Relaxed structures from a DFT study of interstitial H at the Σ9 (221)[1-10] symmetric tilt grain boundary in fluorite CoSi2

They can include metastable forms and reference structures, such as a clean host or a free molecule. Learned potentials proposed many of the starting structures, and made any amorphous part.

A slab (Co84HSi168), relaxed in r2SCAN with the first 42 atoms held:
253
Lattice="11.276 0 0 0 11.276 0 0 0 37.57" pbc="T T F"
Si 0.838 6.887 16.794
Si 4.597 6.887 16.794
Si 8.356 6.887 16.794
Si 2.748 1.218 16.913
Si 6.507 1.218 16.913
Si 10.266 1.218 16.913
Co 0.875 2.453 17.428
Co 4.633 2.453 17.428
Co 8.392 2.453 17.428
Si 2.754 3.601 17.701
Si 6.513 3.601 17.701
Si 10.271 3.601 17.701
Si 0.875 9.292 17.97
Si 4.634 9.292 17.97
Si 8.392 9.292 17.97
Co 2.731 10.625 18.199
Co 6.49 10.625 18.199
Co 10.249 10.625 18.199
Si 0.838 0.519 18.541
Si 4.596 0.519 18.541
Si 8.355 0.519 18.541
Si 1.045 6.157 19.025
Si 4.804 6.157 19.025
Si 8.562 6.157 19.025
Co 2.91 4.987 19.367
Co 6.669 4.987 19.367
Co 10.427 4.987 19.367
Si 1.008 3.654 19.596
Si 4.766 3.654 19.596
Si 8.525 3.654 19.596
Si 2.888 9.239 19.865
Si 6.646 9.239 19.865
Si 10.405 9.239 19.865
Co 1.008 8.091 20.138
Co 4.767 8.091 20.138
Co 8.525 8.091 20.138
Si 2.893 6.856 20.653
Si 6.652 6.856 20.653
Si 10.41 6.856 20.653
Si 1.044 1.249 20.772
Si 4.803 1.249 20.772
Si 8.562 1.249 20.772
H 10.265 4.699 5.011
Si 2.76 5.069 6.519
Si 6.493 5.069 6.52
Si 10.265 5.062 6.463
Co 0.906 6.383 6.846
Co 4.626 6.361 6.811
Co 8.346 6.383 6.846
Si 10.264 7.517 7.27
Si 2.774 7.576 7.314
Si 6.479 7.576 7.313
Si 0.865 1.935 7.411
Si 4.626 1.935 7.391
Si 8.387 1.936 7.412
Co 2.745 3.162 7.692
Co 6.506 3.163 7.693
Co 10.264 3.159 7.748
Si 0.864 4.444 8.057
Si 4.625 4.439 8.091
Si 8.387 4.444 8.057
Si 2.749 10.044 8.16
Si 6.502 10.044 8.16
Si 10.264 10.05 8.158
Co 0.866 11.246 8.533
Co 8.383 11.245 8.533
Co 4.625 11.257 8.534
Si 10.262 1.244 9.005
Si 2.746 1.253 8.988
Si 6.504 1.253 8.988
Si 0.877 6.923 9.021
Si 4.627 6.918 9.017
Si 8.376 6.923 9.021
Co 10.264 8.145 9.469
Co 2.753 8.157 9.51
Co 6.499 8.157 9.51
Si 2.745 3.778 9.892
Si 6.504 3.778 9.893
Si 10.262 3.776 9.921
Si 0.866 9.398 9.901
Si 4.625 9.41 9.906
Si 8.384 9.398 9.9
Co 0.86 5.027 10.308
Co 4.623 5.026 10.324
Co 8.387 5.027 10.308
Si 0.863 0.617 10.747
Si 4.622 0.624 10.748
Si 8.381 0.618 10.747
Si 2.741 6.262 10.797
Si 6.504 6.262 10.797
Si 10.26 6.27 10.802
Co 2.739 1.884 11.191
Co 6.502 1.884 11.191
Co 10.259 1.877 11.207
Si 0.86 3.139 11.649
Si 8.38 3.139 11.649
Si 4.62 3.138 11.652
Si 2.742 8.776 11.71
Si 6.497 8.775 11.711
Si 10.258 8.765 11.686
Co 0.858 10.026 12.108
Co 4.62 10.035 12.114
Co 8.382 10.026 12.107
Si 2.736 0.006 12.518
Si 6.503 0.005 12.517
Si 0.859 5.639 12.543
Si 8.378 5.639 12.543
Si 10.258 11.273 12.522
Si 4.618 5.638 12.551
Co 2.737 6.882 13.021
Co 6.498 6.882 13.021
Co 10.255 6.885 13.021
Si 2.737 2.518 13.409
Si 6.497 2.518 13.409
Si 10.255 2.519 13.415
Si 0.855 8.153 13.441
Si 4.615 8.153 13.44
Si 8.376 8.152 13.441
Co 0.857 3.774 13.881
Co 4.615 3.769 13.884
Co 8.373 3.774 13.881
Si 0.858 10.637 14.318
Si 4.617 10.639 14.322
Si 8.377 10.637 14.318
Si 2.734 5.016 14.364
Si 6.492 5.016 14.364
Si 10.251 5.021 14.365
Co 2.737 0.628 14.717
Co 6.497 0.628 14.717
Co 10.255 0.628 14.719
Si 0.858 1.863 15.166
Si 4.617 1.861 15.168
Si 8.375 1.863 15.167
Si 2.726 7.502 15.212
Si 6.486 7.502 15.212
Si 10.244 7.501 15.211
Co 0.853 8.762 15.687
Co 4.61 8.762 15.685
Co 8.368 8.762 15.687
Si 2.733 10.016 16.049
Si 6.491 10.016 16.049
Si 10.25 10.014 16.049
Si 0.854 4.34 16.058
Si 4.613 4.339 16.058
Si 8.372 4.34 16.058
Co 2.722 5.628 16.666
Co 6.481 5.629 16.666
Co 10.239 5.629 16.67
Co 2.921 11.267 20.898
Co 6.68 11.267 20.898
Co 10.439 11.267 20.899
Si 2.91 4.378 21.517
Si 6.668 4.378 21.517
Si 10.427 4.378 21.517
Si 1.031 9.977 21.506
Si 4.79 9.977 21.506
Si 8.549 9.977 21.506
Co 1.033 3.124 21.88
Co 4.792 3.124 21.88
Co 8.55 3.124 21.88
Si 2.918 1.865 22.352
Si 6.677 1.865 22.352
Si 10.435 1.865 22.352
Si 1.027 7.499 22.399
Si 4.786 7.499 22.399
Si 8.544 7.499 22.399
Co 2.907 6.265 22.849
Co 6.666 6.265 22.849
Co 10.425 6.265 22.849
Si 1.03 4.999 23.25
Si 4.788 4.999 23.25
Si 8.547 4.999 23.25
Si 2.914 10.655 23.201
Si 6.673 10.655 23.201
Si 10.431 10.655 23.201
Co 1.036 9.41 23.68
Co 4.794 9.41 23.68
Co 8.553 9.41 23.68
Si 1.038 2.517 24.127
Si 4.796 2.517 24.127
Si 8.555 2.517 24.127
Si 2.915 8.157 24.156
Si 6.673 8.157 24.156
Si 10.432 8.157 24.155
Co 2.917 1.248 24.541
Co 6.676 1.248 24.541
Co 10.435 1.248 24.541
Si 1.038 0.003 25.013
Si 4.797 0.003 25.013
Si 8.555 0.003 25.013
Si 2.917 5.639 25.049
Si 6.676 5.639 25.049
Si 10.434 5.639 25.049
Co 1.039 4.39 25.461
Co 4.798 4.39 25.461
Co 8.556 4.39 25.461
Si 2.919 3.131 25.868
Si 6.678 3.131 25.868
Si 10.436 3.131 25.868
Si 1.039 8.775 25.914
Si 4.798 8.775 25.914
Si 8.557 8.775 25.914
Co 2.92 7.518 26.368
Co 6.679 7.518 26.368
Co 10.437 7.518 26.368
Si 2.921 0.625 26.764
Si 6.68 0.625 26.764
Si 10.439 0.625 26.764
Si 1.041 6.258 26.825
Si 4.8 6.258 26.825
Si 8.558 6.258 26.825
Co 1.044 10.669 27.237
Co 4.802 10.669 27.237
Co 8.561 10.669 27.237
Si 1.044 3.76 27.668
Si 4.803 3.76 27.668
Si 8.561 3.76 27.668
Si 2.924 9.415 27.672
Si 6.682 9.415 27.672
Si 10.441 9.415 27.672
Co 2.925 2.509 28.079
Co 6.684 2.509 28.079
Co 10.442 2.509 28.079
Si 1.046 1.27 28.559
Si 4.805 1.27 28.559
Si 8.563 1.27 28.559
Si 2.923 6.888 28.572
Si 6.682 6.888 28.572
Si 10.44 6.888 28.572
Co 1.044 5.61 29.039
Co 4.802 5.61 29.039
Co 8.561 5.61 29.039
Si 2.924 4.407 29.41
Si 6.682 4.407 29.41
Si 10.441 4.407 29.409
Si 1.045 10.063 29.468
Si 4.803 10.063 29.468
Si 8.562 10.063 29.468
Co 2.924 8.787 29.865
Co 6.683 8.787 29.865
Co 10.441 8.787 29.865
Si 1.045 7.569 30.192
Si 4.804 7.569 30.192
Si 8.563 7.569 30.192
Si 2.925 1.876 30.25
Si 6.684 1.876 30.25
Si 10.442 1.876 30.25
Co 1.045 0.689 30.762
Co 4.804 0.689 30.762
Co 8.563 0.689 30.762
Si 2.925 10.661 31.075
Si 6.684 10.661 31.075
Si 10.443 10.661 31.075
